Relaxed structures: CuMnGaS3

In CuMnGaS3, a fraction x of the S atoms was replaced by Se. Every composition used one cell of 12 atoms with 6 of these sites, and the atoms and the lattice relaxed.

CuMnGaS3 (P1), spin-polarized, relaxed in PBEsol (VASP):
12
Lattice="6.2513 1.8826 0.0043 3.9651 -1.8838 4.8519 2.2871 -3.767 -4.8476" pbc="T T T"
Ga 5.679 -3.767 -3.114
S 3.418 -3.768 -2.874
Mn 9.052 -3.769 -1.564
Mn 2.8 -1.885 -1.569
S 6.76 -3.767 -1.141
S 6.759 0 -1.141
Cu 6.253 -1.883 0
S 10.265 -3.767 0.493
S 4.013 -1.883 0.489
Ga 9.644 -1.884 1.738
S 7.383 -1.885 1.978
Cu 3.966 -1.883 4.848

CuMnGaSe3 (P1), spin-polarized, relaxed in PBEsol (VASP):
12
Lattice="6.5902 1.992 0.0025 4.1776 -1.9903 5.1101 2.4115 -3.9821 -5.108" pbc="T T T"
Ga 5.983 -3.982 -3.282
Se 3.582 -3.98 -3.027
Mn 9.549 -3.979 -1.654
Mn 2.959 -1.989 -1.656
Se 7.131 -3.982 -1.184
Se 7.132 0 -1.184
Cu 6.591 -1.992 -0.013
Se 10.83 -3.981 0.507
Se 4.24 -1.991 0.504
Ga 10.161 -1.99 1.829
Se 7.76 -1.988 2.083
Cu 4.179 -1.992 5.095
